Relaxed structures from a DFT study of the reaction Al-N + NH3 → Al-NH2 + H-N of one molecule with one Al-N bond in amorphous AlN

They can include metastable forms, forms that only their symmetry keeps from distorting, and reference structures, such as a clean host or a free molecule. Many lattices were held, and may come from another functional. Learned potentials proposed many of the starting structures, and made any amorphous part.

A cell of the film with the gas or its products, at a minimum along the reaction's path (54 Al, 3 H and 55 N atoms), relaxed in r2SCAN+rVV10:
112
Lattice="10.7429 0.1716 0.0752 0.1705 10.4716 0.0191 0.0749 0.0191 10.5014" pbc="T T T"
Al 5.028 0.659 0.097
N 8.469 3.438 0.107
Al 10.416 6.758 0.272
Al 7.022 7.559 0.35
Al 3.672 3.281 0.716
N 5.4 6.718 0.658
N 2.581 7.681 0.704
Al 7.797 0.36 0.82
N 8.45 6.352 0.768
N 10.574 8.548 0.887
Al 4.306 8.184 0.978
Al 2.533 5.939 1.218
N 5.341 3.71 1.448
N 0.665 5.653 1.416
N 7.5 9.093 1.383
N 10.549 2.629 1.714
N 2.186 10.47 1.746
Al 1.489 8.658 1.795
N 5.122 0.677 1.936
Al 8.719 3.053 1.965
N 2.403 3.102 2.105
Al 0.743 3.98 2.063
Al 5.262 5.453 2.08
Al 9.156 8.535 2.075
N 7.703 1.554 2.198
Al 1.314 1.594 2.394
Al 5.92 2.278 2.357
H 10.765 10.373 2.615
H 9.1 0.574 2.685
Al 8.245 5.887 2.701
N 4.488 8.699 2.733
N 3.537 5.73 2.808
Al 6.191 9.569 2.76
Al 3.811 10.445 2.849
N 9.798 10.17 2.868
Al 0.386 6.354 3.146
N 6.509 5.895 3.444
N 9.36 7.211 3.386
N 8.651 4.189 3.462
N 1.568 7.822 3.528
Al 2.782 4.214 3.6
Al 3.501 7.356 3.752
N 0.792 4.618 3.879
H 9.767 9.837 3.886
Al 7.518 1.211 4.089
N 0.882 1.577 4.205
N 6.209 2.52 4.196
Al 6.829 4.237 4.341
N 7.052 9.965 4.327
N 3.768 0.525 4.643
Al 10.155 3.364 4.597
N 8.981 1.836 5.002
N 3.406 3.223 5
Al 10.446 0.711 5.164
Al 2.404 1.66 5.211
Al 6.038 6.62 5.161
Al 9.163 7.648 5.189
Al 4.841 2.072 5.258
N 4.556 7.759 5.321
Al 1.01 8.154 5.312
N 10.137 9.336 5.336
Al 0.891 5.222 5.681
N 2.595 5.9 5.769
Al 4.035 9.542 5.797
N 5.836 4.885 5.959
Al 6.843 9.291 5.999
N 10.64 6.923 6.135
N 7.491 7.494 6.117
Al 3.727 4.535 6.245
N 10.708 3.882 6.398
N 2.297 8.924 6.436
Al 3.317 7.27 6.691
Al 8.807 1.662 6.797
N 10.513 0.824 7.087
N 2.378 1.402 7.099
N 5.327 9.756 7.15
Al 9.691 9.753 7.059
N 5.302 2.302 7.202
N 7.934 10.5 7.187
Al 1.223 2.833 7.436
Al 6.397 3.885 7.458
Al 1.63 10.346 7.516
Al 6.089 0.754 7.758
N 8.123 2.994 7.824
N 2.816 3.943 7.777
Al 9.664 4.159 7.926
Al 7.348 6.65 7.881
Al 10.298 7.029 7.99
Al 3.646 2.312 8.169
N 8.956 5.791 8.395
N 3.882 7.24 8.481
N 9.679 8.756 8.573
Al 5.095 8.672 8.676
N 6.358 5.193 8.825
Al 7.973 9.55 8.875
N 0.39 3.382 9.032
N 6.879 8.096 9.038
Al 1.849 4.774 9.13
N 0.923 6.476 9.11
N 1.649 9.699 9.27
Al 2.272 7.816 9.401
Al 7.993 2.133 9.47
Al 4.754 5.856 9.61
N 6.728 0.734 9.65
Al 10.612 9.734 9.912
N 3.667 1.768 9.995
Al 7.979 5.087 9.954
N 9.354 0.821 10.126
N 4.485 9.554 10.192
N 3.261 4.903 10.35
Al 2.699 0.093 10.365
Al 10.277 2.58 10.412

A cell of the film after the reaction (54 Al, 3 H and 55 N atoms), relaxed in r2SCAN+rVV10:
112
Lattice="10.7429 0.1716 0.0752 0.1705 10.4716 0.0191 0.0749 0.0191 10.5014" pbc="T T T"
Al 5.042 0.664 0.091
N 8.47 3.424 0.077
Al 10.385 6.799 0.325
Al 7.066 7.573 0.38
Al 3.679 3.298 0.703
N 5.419 6.736 0.658
N 2.583 7.705 0.717
Al 7.824 0.372 0.817
N 8.451 6.323 0.754
Al 4.316 8.196 0.976
N 10.56 8.593 0.953
Al 2.534 5.957 1.217
N 5.345 3.728 1.433
N 0.669 5.671 1.421
N 7.57 9.109 1.428
N 10.559 2.654 1.695
N 2.215 10.491 1.733
Al 1.494 8.691 1.813
N 5.142 0.678 1.933
Al 8.725 3.07 1.946
N 2.412 3.122 2.089
Al 0.75 3.995 2.055
Al 5.267 5.468 2.074
N 7.7 1.577 2.173
Al 5.923 2.293 2.333
Al 9.24 8.711 2.275
H 10.772 10.507 2.334
Al 1.326 1.613 2.381
H 9.218 0.66 2.669
Al 8.25 5.904 2.679
N 4.506 8.708 2.734
N 3.542 5.742 2.807
Al 6.216 9.569 2.754
Al 3.827 10.458 2.84
N 10 10.353 2.985
Al 0.393 6.352 3.142
N 8.656 4.203 3.447
N 6.513 5.903 3.442
N 9.367 7.205 3.418
N 1.566 7.828 3.532
Al 2.789 4.217 3.591
Al 3.509 7.368 3.747
N 0.804 4.626 3.877
Al 7.511 1.222 4.047
N 0.882 1.628 4.188
N 6.194 2.517 4.177
Al 6.837 4.231 4.319
N 7.123 9.939 4.32
N 3.763 0.528 4.64
Al 10.196 3.326 4.584
H 9.169 9.481 4.714
Al 10.354 0.602 4.806
N 8.968 1.836 4.945
N 3.392 3.226 5.001
Al 2.381 1.659 5.213
Al 4.829 2.083 5.249
Al 6.013 6.597 5.161
Al 9.131 7.437 5.255
N 4.551 7.766 5.323
Al 0.997 8.098 5.294
N 9.954 9.216 5.349
Al 0.911 5.192 5.684
N 2.599 5.903 5.768
Al 4.017 9.547 5.794
N 5.819 4.866 5.945
Al 6.837 9.268 6
N 7.46 7.448 6.133
Al 3.736 4.536 6.241
N 10.66 6.889 6.176
N 10.712 3.863 6.39
N 2.255 8.915 6.407
Al 8.881 1.656 6.731
Al 3.309 7.273 6.694
N 10.531 0.758 6.948
N 2.381 1.4 7.103
N 5.324 9.752 7.14
Al 9.671 9.757 7.08
N 5.302 2.298 7.192
N 7.933 10.487 7.174
Al 1.24 2.842 7.431
Al 6.406 3.87 7.441
Al 1.603 10.349 7.482
Al 6.101 0.754 7.737
N 8.143 2.967 7.781
N 2.821 3.951 7.778
Al 9.664 4.149 7.915
Al 7.334 6.638 7.903
Al 10.296 7.021 8.032
Al 3.653 2.314 8.165
N 8.949 5.779 8.382
N 3.878 7.251 8.481
N 9.678 8.754 8.591
Al 5.1 8.676 8.678
N 6.354 5.18 8.815
Al 7.964 9.552 8.879
N 0.396 3.388 9.019
Al 1.847 4.786 9.134
N 0.915 6.492 9.149
N 6.881 8.094 9.053
N 1.647 9.708 9.257
Al 8.018 2.115 9.433
Al 2.271 7.828 9.412
N 6.744 0.723 9.638
Al 4.762 5.866 9.611
Al 7.977 5.073 9.948
Al 10.617 9.735 9.931
N 3.683 1.778 9.99
N 9.375 0.829 10.11
N 4.492 9.563 10.187
N 3.264 4.923 10.347
Al 2.708 0.103 10.351
Al 10.284 2.591 10.4

A cell of the film with the gas or its products, at a minimum along the reaction's path (54 Al, 3 H and 55 N atoms), relaxed in r2SCAN+rVV10:
112
Lattice="10.7429 0.1716 0.0752 0.1705 10.4716 0.0191 0.0749 0.0191 10.5014" pbc="T T T"
Al 5.032 0.674 0.125
Al 10.527 6.8 0.283
Al 6.968 7.599 0.332
Al 3.638 3.283 0.741
N 5.397 6.725 0.688
N 8.474 6.458 0.79
N 2.543 7.688 0.753
Al 7.838 0.337 0.855
Al 4.28 8.188 1.012
N 10.528 8.644 0.992
Al 2.525 5.92 1.264
N 5.329 3.695 1.45
N 0.673 5.648 1.442
N 7.494 9.094 1.417
N 10.645 2.433 1.527
Al 8.858 2.897 1.843
N 2.257 10.449 1.768
Al 9.018 8.189 1.934
Al 1.464 8.711 1.868
N 5.148 0.687 1.965
N 2.339 3.137 2.095
Al 0.491 3.956 2.116
Al 5.271 5.431 2.096
N 7.735 1.531 2.204
Al 1.346 1.567 2.329
Al 5.957 2.292 2.371
Al 8.3 5.736 2.672
N 3.563 5.73 2.844
N 4.516 8.696 2.758
Al 6.203 9.586 2.789
Al 3.837 10.445 2.863
N 9.277 4.198 3.018
Al 0.405 6.33 3.178
N 9.334 7.127 3.397
N 6.551 5.766 3.485
Al 2.755 4.194 3.576
N 1.575 7.811 3.552
Al 3.493 7.37 3.759
N 0.89 4.636 3.937
Al 7.593 1.204 4.064
N 0.891 1.562 4.164
N 6.232 2.518 4.229
N 7.06 9.981 4.352
H 8.748 4.547 4.492
Al 10.396 3.264 4.598
Al 6.461 4.271 4.609
N 3.766 0.524 4.655
N 9.029 1.873 4.982
N 3.4 3.227 5.009
Al 10.421 0.644 5.063
Al 9.143 7.722 5.132
Al 2.399 1.658 5.208
Al 5.986 6.671 5.206
N 10.129 9.333 5.243
Al 4.829 2.043 5.271
N 4.523 7.789 5.331
Al 1.006 8.144 5.322
N 8.179 4.59 5.4
Al 0.869 5.251 5.709
Al 4.016 9.558 5.822
H 8.348 5.463 5.9
N 2.53 5.948 5.871
H 8.459 3.81 5.984
Al 6.844 9.318 6.022
N 5.547 4.977 6.09
N 10.581 6.94 6.135
N 7.473 7.501 6.129
Al 3.652 4.567 6.268
N 10.764 3.86 6.413
N 2.284 8.934 6.46
Al 3.315 7.295 6.733
Al 8.848 1.63 6.789
N 10.525 0.783 7.034
Al 9.711 9.713 7.008
N 2.389 1.401 7.104
N 5.308 2.305 7.219
N 5.324 9.774 7.16
N 7.951 10.501 7.184
Al 1.288 2.867 7.438
Al 6.32 3.924 7.512
Al 1.62 10.355 7.522
Al 6.102 0.762 7.771
N 8.127 2.989 7.795
N 2.845 3.938 7.822
Al 7.373 6.711 7.933
Al 9.703 4.144 7.956
Al 10.315 7.041 7.995
Al 3.659 2.301 8.19
N 8.98 5.794 8.401
N 3.908 7.27 8.515
N 9.711 8.755 8.563
Al 5.112 8.708 8.698
N 6.393 5.239 8.865
Al 8.042 9.632 8.902
N 0.422 3.399 9.008
N 0.948 6.507 9.125
N 6.912 8.166 9.052
Al 1.871 4.783 9.156
N 1.652 9.718 9.295
Al 7.966 2.138 9.45
Al 2.307 7.843 9.434
Al 4.755 5.873 9.635
N 6.704 0.755 9.653
Al 10.62 9.734 9.92
N 9.288 0.759 10.034
N 3.661 1.767 10.016
Al 8.034 5.112 9.966
N 4.493 9.556 10.225
Al 10.33 2.505 10.29
Al 2.709 0.097 10.394
N 3.274 4.923 10.372
N 8.598 3.449 10.547

A cell of the film after the reaction (54 Al, 3 H and 55 N atoms), relaxed in r2SCAN+rVV10:
112
Lattice="10.7429 0.1716 0.0752 0.1705 10.4716 0.0191 0.0749 0.0191 10.5014" pbc="T T T"
Al 5.028 0.673 0.138
Al 10.505 6.81 0.297
Al 6.945 7.614 0.315
N 8.451 6.512 0.748
N 5.388 6.724 0.712
Al 7.814 0.342 0.827
Al 3.612 3.286 0.773
N 2.53 7.694 0.772
Al 4.268 8.187 1.03
N 10.527 8.664 0.998
Al 2.495 5.928 1.292
N 7.467 9.111 1.405
N 5.305 3.696 1.47
N 0.647 5.656 1.464
N 10.598 2.424 1.577
Al 8.795 2.875 1.74
N 2.234 10.464 1.797
Al 9.014 8.262 1.934
Al 1.454 8.718 1.886
N 5.126 0.692 1.98
N 2.293 3.151 2.117
Al 0.431 3.957 2.126
Al 5.23 5.421 2.131
N 7.705 1.526 2.186
Al 1.311 1.579 2.385
Al 5.936 2.297 2.39
Al 8.177 5.889 2.598
N 9.114 4.342 2.693
N 4.493 8.7 2.776
Al 6.183 9.594 2.792
N 3.519 5.723 2.873
Al 3.819 10.454 2.885
Al 0.343 6.337 3.189
N 9.291 7.175 3.387
N 6.523 5.791 3.501
Al 2.7 4.19 3.607
N 1.549 7.8 3.565
H 8.919 4.225 3.697
Al 3.474 7.364 3.782
N 0.744 4.605 3.967
Al 7.598 1.195 4.051
N 0.903 1.585 4.23
N 6.265 2.534 4.234
N 7.063 9.976 4.345
Al 6.658 4.273 4.624
N 3.78 0.537 4.676
Al 10.349 3.289 4.846
N 9.046 1.839 4.963
N 3.398 3.236 5.026
Al 10.442 0.629 5.069
Al 9.125 7.73 5.139
Al 5.991 6.656 5.207
N 10.123 9.331 5.25
Al 2.414 1.663 5.255
Al 4.85 2.077 5.267
N 8.453 4.456 5.276
N 4.522 7.78 5.347
Al 0.993 8.152 5.329
H 8.665 5.407 5.585
Al 0.872 5.263 5.743
Al 4.016 9.558 5.828
N 2.549 5.929 5.861
Al 6.832 9.31 6.014
H 8.411 3.926 6.143
N 5.638 4.952 6.083
N 10.581 6.947 6.145
N 7.47 7.507 6.127
Al 3.7 4.565 6.279
N 0.113 3.709 6.466
N 2.279 8.937 6.463
Al 3.303 7.293 6.74
Al 8.836 1.612 6.771
N 10.521 0.776 7.043
Al 9.713 9.707 7.016
N 2.412 1.403 7.151
N 5.326 2.304 7.226
N 5.319 9.769 7.167
N 7.946 10.49 7.18
Al 1.357 2.882 7.519
Al 6.349 3.912 7.524
Al 1.622 10.361 7.537
Al 6.1 0.751 7.768
N 8.144 2.976 7.774
N 2.909 3.958 7.861
Al 7.367 6.68 7.905
Al 9.731 4.128 8.027
Al 10.304 7.034 8.007
Al 3.699 2.304 8.221
N 8.98 5.782 8.408
N 3.89 7.262 8.526
N 9.7 8.75 8.574
Al 5.094 8.702 8.7
N 6.386 5.227 8.879
Al 8.017 9.594 8.882
N 6.887 8.143 9.031
N 0.476 3.395 9.084
N 0.939 6.51 9.141
Al 1.892 4.798 9.187
N 1.649 9.721 9.308
Al 7.994 2.109 9.413
Al 2.297 7.845 9.452
N 6.709 0.742 9.654
Al 4.75 5.864 9.657
Al 10.614 9.739 9.922
N 9.304 0.771 10.044
N 3.661 1.77 10.044
Al 8.024 5.122 9.962
N 4.488 9.554 10.237
Al 10.362 2.477 10.315
Al 2.702 0.101 10.418
N 3.268 4.935 10.413
N 8.615 3.443 10.473

A cell of the film with the gas or its products, at a minimum along the reaction's path (54 Al, 3 H and 55 N atoms), relaxed in r2SCAN+rVV10:
112
Lattice="10.9752 -0.1282 -0.0879 -0.1298 10.3361 -0.1407 -0.0897 -0.1391 10.4446" pbc="T T T"
Al 9.119 2.594 0.117
N 10.537 3.843 0.144
Al 2.698 6.674 0.094
N 6.008 5.388 0.188
N 5.469 2.47 0.284
N 10.831 8.125 0.342
Al 7.115 6.774 0.509
Al 0.678 2.496 0.585
N 3.666 8.268 0.725
Al 3.701 2.537 0.919
Al 10.705 9.963 0.873
Al 2.557 9.772 1.091
N 8.836 6.156 1.223
Al 7.522 9.268 1.21
N 6.291 0.143 1.274
N 1.505 6.004 1.388
Al 10.381 5.101 1.494
Al 6.653 1.931 1.748
N 8.371 2.536 1.799
N 3.435 0.975 1.871
Al 5.297 4.917 1.863
Al 0.819 7.669 1.897
N 6.639 7.764 2.028
N 9.109 9.971 2.137
Al 4.765 7.896 2.226
N 3.822 3.744 2.286
N 1.148 9.72 2.4
Al 4.994 0.338 2.626
N 0.491 2.244 2.59
Al 2.721 5.264 2.701
N 4.312 6.234 2.812
Al 7.811 6.499 2.758
Al 9.516 1.447 2.867
Al 1.959 1.137 3.054
N 6.829 4.927 3.147
Al 8.337 3.725 3.244
N 10.015 4.641 3.314
N 5.834 1.782 3.465
N 4.444 9.242 3.485
N 0.512 7.357 3.624
Al 8.809 9.159 3.796
Al 4.309 2.774 3.879
Al 0.521 3.685 3.929
N 8.63 7.312 4.14
Al 0.581 9.111 4.059
Al 5.382 5.669 4.249
N 1.905 4.929 4.342
Al 10.151 6.282 4.265
N 8.659 2.261 4.483
N 2.903 1.405 4.688
Al 5.756 8.956 4.762
N 7.363 9.882 4.801
Al 7.008 1.397 4.901
H 7.384 4.836 4.926
Al 3.307 9.88 4.909
N 10.195 9.661 5.024
N 4.79 4.137 5.106
Al 1.578 6.918 5.2
N 5.796 7.143 5.272
N 1.841 8.883 5.39
N 0.423 2.996 5.645
Al 7.57 7.099 5.624
Al 3.132 4.656 5.728
N 7.7 5.215 5.841
N 10.816 6.28 6.025
Al 9.696 2.286 6.092
H 8.56 4.686 6.154
N 4.588 9.413 6.167
Al 8.698 9.704 6.218
Al 1.953 2.086 6.266
N 3.066 6.419 6.357
H 6.921 4.959 6.49
Al 0.623 9.665 6.519
Al 0.086 4.606 6.586
Al 4.544 7.571 6.61
N 6.206 1.793 6.656
Al 5.153 3.339 6.78
N 8.134 8.087 7.027
N 3.245 3.236 7.11
N 9.175 0.921 7.28
N 9.505 3.769 7.266
Al 9.793 7.216 7.394
Al 5.269 0.291 7.502
N 1.265 0.899 7.586
N 10.644 8.845 7.885
Al 7.59 1.499 8.021
N 6.079 4.488 8.022
Al 2.295 6.162 8
N 1.086 4.771 8.129
Al 8.081 4.444 8.227
N 5.228 7.587 8.409
Al 10.527 0.431 8.507
Al 6.974 8.52 8.481
N 6.717 0.014 8.687
Al 2.532 3.776 8.785
N 9.294 5.945 8.759
Al 10.492 4.489 8.926
N 4.07 0.095 9.037
Al 5.115 5.793 8.982
N 2.186 7.637 8.981
Al 2.357 0.843 9.138
N 7.815 2.892 9.279
N 3.403 5.313 9.346
Al 3.802 8.56 9.281
Al 0.759 8.61 9.393
Al 6.206 3.614 9.769
Al 5.578 0.548 10.078
N 2.244 2.498 10.09
N 7.753 8.106 10.081
Al 9.289 7.079 10.243
N 1.341 10.126 10.197
N 10.19 0.989 10.287

A cell of the film with the gas or its products, at a minimum along the reaction's path (54 Al, 3 H and 55 N atoms), relaxed in r2SCAN+rVV10:
112
Lattice="10.9752 -0.1282 -0.0879 -0.1298 10.3361 -0.1407 -0.0897 -0.1391 10.4446" pbc="T T T"
Al 9.093 2.633 0.065
N 10.527 3.86 0.112
Al 2.669 6.69 0.115
N 5.995 5.402 0.201
N 5.481 2.485 0.279
N 10.81 8.126 0.334
Al 7.106 6.778 0.519
Al 0.66 2.506 0.564
N 3.654 8.271 0.734
Al 3.703 2.542 0.915
Al 10.688 9.969 0.862
Al 2.543 9.773 1.087
N 8.833 6.167 1.223
Al 7.512 9.271 1.208
N 6.283 0.146 1.266
N 1.479 6.011 1.411
Al 10.372 5.105 1.48
Al 6.642 1.937 1.735
N 8.356 2.557 1.763
N 3.431 0.974 1.86
Al 5.285 4.921 1.862
Al 0.783 7.677 1.903
N 6.637 7.773 2.04
N 9.098 9.972 2.137
Al 4.758 7.893 2.235
N 3.802 3.746 2.292
N 1.134 9.722 2.396
Al 4.989 0.336 2.62
N 0.484 2.246 2.564
Al 2.711 5.272 2.717
Al 9.493 1.459 2.825
N 4.303 6.233 2.828
Al 7.8 6.497 2.769
Al 1.956 1.14 3.041
N 6.815 4.931 3.126
Al 8.3 3.744 3.226
N 10.005 4.633 3.304
N 5.827 1.787 3.452
N 4.444 9.244 3.487
N 0.489 7.368 3.635
Al 8.789 9.146 3.8
Al 4.309 2.776 3.877
Al 0.512 3.675 3.894
Al 0.566 9.124 4.058
Al 5.421 5.654 4.244
N 8.609 7.287 4.176
Al 10.14 6.268 4.266
N 1.883 4.929 4.372
N 8.643 2.272 4.456
N 2.908 1.397 4.676
Al 5.759 8.946 4.766
N 7.352 9.896 4.792
Al 6.989 1.402 4.889
Al 3.308 9.873 4.903
N 10.18 9.673 5.026
N 4.795 4.134 5.113
Al 1.568 6.934 5.203
N 5.781 7.141 5.274
H 8.129 4.617 5.444
N 1.83 8.89 5.387
N 0.439 2.953 5.602
Al 3.153 4.676 5.729
Al 7.545 7.026 5.671
Al 9.718 2.24 6.014
H 6.666 4.899 6.008
N 10.806 6.233 6.028
N 7.638 5.193 6.128
N 4.581 9.408 6.169
Al 8.673 9.714 6.213
Al 1.969 2.063 6.25
N 3.046 6.426 6.373
Al 0.282 4.57 6.537
Al 0.614 9.671 6.517
N 6.186 1.793 6.641
H 9.396 4.598 6.623
Al 4.539 7.567 6.616
Al 5.113 3.326 6.804
N 8.116 8.107 7.019
N 3.207 3.244 7.102
N 9.562 3.766 7.205
N 9.171 0.951 7.261
Al 9.775 7.232 7.38
Al 5.263 0.288 7.5
N 1.26 0.901 7.581
N 10.632 8.853 7.876
Al 7.573 1.518 8.002
Al 7.921 4.532 7.967
Al 2.287 6.171 8.025
N 5.929 4.452 8.068
N 1.076 4.774 8.157
N 5.213 7.584 8.418
Al 10.515 0.437 8.498
Al 6.962 8.524 8.481
N 6.716 0.027 8.682
N 9.26 5.96 8.709
Al 2.525 3.781 8.8
Al 10.433 4.528 8.903
N 4.063 0.098 9.038
Al 5.07 5.788 9.015
N 2.171 7.654 8.989
Al 2.348 0.844 9.139
N 7.84 2.968 9.174
Al 3.796 8.56 9.287
N 3.36 5.326 9.385
Al 0.74 8.618 9.39
Al 6.224 3.638 9.757
Al 5.573 0.559 10.073
N 2.24 2.496 10.09
N 7.737 8.108 10.082
Al 9.27 7.072 10.217
N 1.318 10.136 10.198
N 10.164 1.006 10.268

A cell of the film after the reaction (54 Al, 3 H and 55 N atoms), relaxed in r2SCAN+rVV10:
112
Lattice="10.9752 -0.1282 -0.0879 -0.1298 10.3361 -0.1407 -0.0897 -0.1391 10.4446" pbc="T T T"
Al 9.08 2.674 0.079
Al 2.681 6.727 0.106
N 10.516 3.907 0.15
N 5.997 5.435 0.194
N 5.471 2.527 0.263
N 10.808 8.168 0.334
Al 7.098 6.817 0.52
Al 0.654 2.55 0.575
N 3.653 8.315 0.728
Al 3.698 2.58 0.907
Al 10.685 10.008 0.863
Al 2.537 9.813 1.081
N 8.823 6.217 1.233
Al 7.5 9.312 1.205
N 6.273 0.188 1.258
N 1.488 6.056 1.398
Al 10.343 5.148 1.512
Al 6.628 1.98 1.728
N 8.343 2.601 1.772
N 3.423 1.013 1.86
Al 5.286 4.958 1.857
Al 0.785 7.713 1.899
N 6.628 7.815 2.04
N 9.09 10.011 2.131
Al 4.751 7.929 2.231
N 3.803 3.782 2.281
N 1.129 9.757 2.394
Al 4.982 0.369 2.617
N 0.474 2.284 2.572
Al 2.715 5.308 2.701
Al 9.483 1.497 2.817
N 4.305 6.269 2.824
Al 7.785 6.54 2.777
Al 1.946 1.175 3.042
N 6.806 4.968 3.132
Al 8.283 3.781 3.25
N 9.988 4.669 3.322
N 5.817 1.821 3.447
N 4.442 9.275 3.488
N 0.473 7.4 3.63
Al 8.778 9.183 3.793
Al 4.297 2.809 3.869
Al 0.511 3.729 3.904
Al 0.558 9.156 4.055
N 8.596 7.331 4.179
N 1.887 4.973 4.343
Al 5.407 5.68 4.25
Al 10.123 6.311 4.269
N 8.626 2.29 4.449
N 2.891 1.429 4.679
Al 5.759 8.959 4.766
N 7.341 9.925 4.791
Al 6.97 1.425 4.886
Al 3.3 9.899 4.901
N 10.172 9.722 5.021
N 4.78 4.16 5.102
Al 1.557 6.943 5.195
N 5.792 7.146 5.29
N 1.819 8.914 5.384
N 0.421 3.014 5.614
H 8.632 4.802 5.609
Al 3.132 4.703 5.72
H 7.033 4.662 5.73
Al 7.551 7.017 5.684
Al 9.721 2.211 5.958
N 10.781 6.259 6.03
N 7.83 5.185 6.106
N 4.576 9.427 6.164
Al 8.655 9.725 6.21
Al 1.958 2.111 6.254
N 3.042 6.456 6.362
Al 0.61 9.705 6.513
N 6.173 1.827 6.636
Al 0.144 4.602 6.604
Al 4.537 7.587 6.616
Al 5.125 3.387 6.794
N 8.109 8.122 7.022
N 3.206 3.283 7.102
N 9.158 0.96 7.257
N 9.612 3.678 7.367
Al 9.772 7.261 7.382
Al 5.246 0.319 7.489
N 1.243 0.94 7.578
H 9.814 2.855 7.946
Al 7.988 4.558 7.944
N 10.633 8.88 7.874
Al 7.551 1.538 7.997
N 5.975 4.51 8.038
Al 2.294 6.208 8.014
N 1.074 4.828 8.166
N 5.208 7.621 8.416
Al 10.509 0.439 8.505
Al 6.951 8.552 8.477
N 6.698 0.05 8.672
N 9.274 6.014 8.728
Al 2.524 3.823 8.796
N 4.049 0.138 9.03
Al 10.484 4.651 8.995
Al 5.087 5.824 8.997
N 2.174 7.689 8.983
Al 2.336 0.887 9.135
N 7.826 2.974 9.181
Al 3.794 8.601 9.281
N 3.375 5.362 9.372
Al 0.741 8.646 9.39
Al 6.228 3.677 9.736
Al 5.564 0.6 10.063
N 2.227 2.538 10.088
N 7.726 8.149 10.082
Al 9.26 7.127 10.23
N 1.308 10.173 10.191
N 10.159 1.052 10.266

A cell of the film with the gas or its products, at a minimum along the reaction's path (54 Al, 3 H and 55 N atoms), relaxed in r2SCAN+rVV10:
112
Lattice="10.9752 -0.1282 -0.0879 -0.1298 10.3361 -0.1407 -0.0897 -0.1391 10.4446" pbc="T T T"
Al 9.305 7.204 -0.146
Al 2.904 6.716 0.07
N 5.627 2.551 0.214
N 10.483 3.83 0.333
N 5.995 5.427 0.284
N 10.858 8.004 0.352
Al 7.047 6.841 0.631
Al 0.7 2.548 0.676
N 3.817 8.306 0.748
Al 3.812 2.567 0.911
Al 10.802 9.902 0.921
Al 2.592 9.734 1.167
N 6.395 0.232 1.289
N 1.829 5.935 1.288
N 8.71 6.103 1.262
Al 7.562 9.316 1.264
N 8.425 2.685 1.573
Al 9.336 4.416 1.711
N 3.502 0.992 1.848
Al 6.719 2.053 1.776
Al 0.642 7.153 1.819
Al 5.393 4.918 1.994
N 9.149 10.002 2.133
N 6.688 7.837 2.166
N 3.939 3.717 2.334
Al 4.793 7.884 2.314
N 1.179 9.88 2.42
Al 5.064 0.347 2.603
N 0.502 2.314 2.613
Al 9.471 1.568 2.703
Al 2.824 5.231 2.688
Al 7.812 6.509 2.89
Al 2.005 1.218 3.044
N 4.391 6.222 2.953
N 6.876 4.919 3.304
N 5.871 1.784 3.471
N 9.869 4.606 3.487
N 4.521 9.27 3.518
N 0.48 7.351 3.588
Al 8.834 9.148 3.798
Al 0.448 3.739 3.921
Al 4.356 2.748 3.952
Al 0.633 9.126 3.962
N 1.899 4.919 4.29
N 8.693 7.304 4.264
N 8.663 2.1 4.366
Al 8.297 4.005 4.386
Al 5.469 5.617 4.392
Al 10.185 6.229 4.36
N 2.919 1.445 4.723
Al 7.057 1.285 4.832
Al 5.849 8.857 4.787
N 7.423 9.814 4.838
Al 3.372 9.892 4.91
N 10.261 9.854 5.009
Al 1.643 6.923 5.143
N 4.789 4.082 5.238
N 1.879 8.876 5.31
N 5.905 7.079 5.397
Al 9.919 1.485 5.595
N 0.188 2.938 5.628
Al 3.13 4.712 5.691
Al 7.667 6.73 5.77
N 8.104 4.879 6.031
Al 1.786 2.105 6.184
N 0.026 6.309 6.156
N 4.653 9.412 6.175
N 3.118 6.474 6.319
Al 8.694 9.542 6.279
N 6.431 1.77 6.543
Al 0.755 9.609 6.531
Al 5.775 3.513 6.708
Al 0.559 4.507 6.669
Al 4.611 7.574 6.657
N 2.328 3.683 6.964
N 8.211 7.945 7.083
N 9.305 0.832 7.238
Al 9.922 7.121 7.403
Al 5.408 0.3 7.467
N 1.366 0.86 7.578
H 3.627 2.44 7.555
Al 7.741 1.505 7.886
Al 8.092 4.7 7.872
N 10.756 8.771 7.868
N 4.456 2.82 8.004
Al 2.348 6.214 7.97
N 6.236 4.68 8.113
H 4.208 3.746 8.4
Al 10.635 0.36 8.495
N 0.9 5.04 8.451
N 5.288 7.638 8.453
Al 7.039 8.496 8.505
N 6.854 0.042 8.657
H 4.751 2.27 8.811
N 9.287 5.938 8.781
Al 2.279 3.894 8.891
N 4.186 0.16 9.05
N 8.073 3.023 8.957
Al 5.187 5.851 9.03
N 2.336 7.678 8.982
Al 2.411 0.818 9.197
N 3.467 5.294 9.229
Al 3.907 8.639 9.321
Al 0.839 8.528 9.418
Al 10.594 4.906 9.523
Al 6.48 3.744 9.77
Al 5.73 0.584 10.076
N 2.255 2.514 10.123
N 7.731 8.121 10.157
N 1.408 10.046 10.209
N 10.297 0.952 10.256
Al 9.113 2.378 10.327
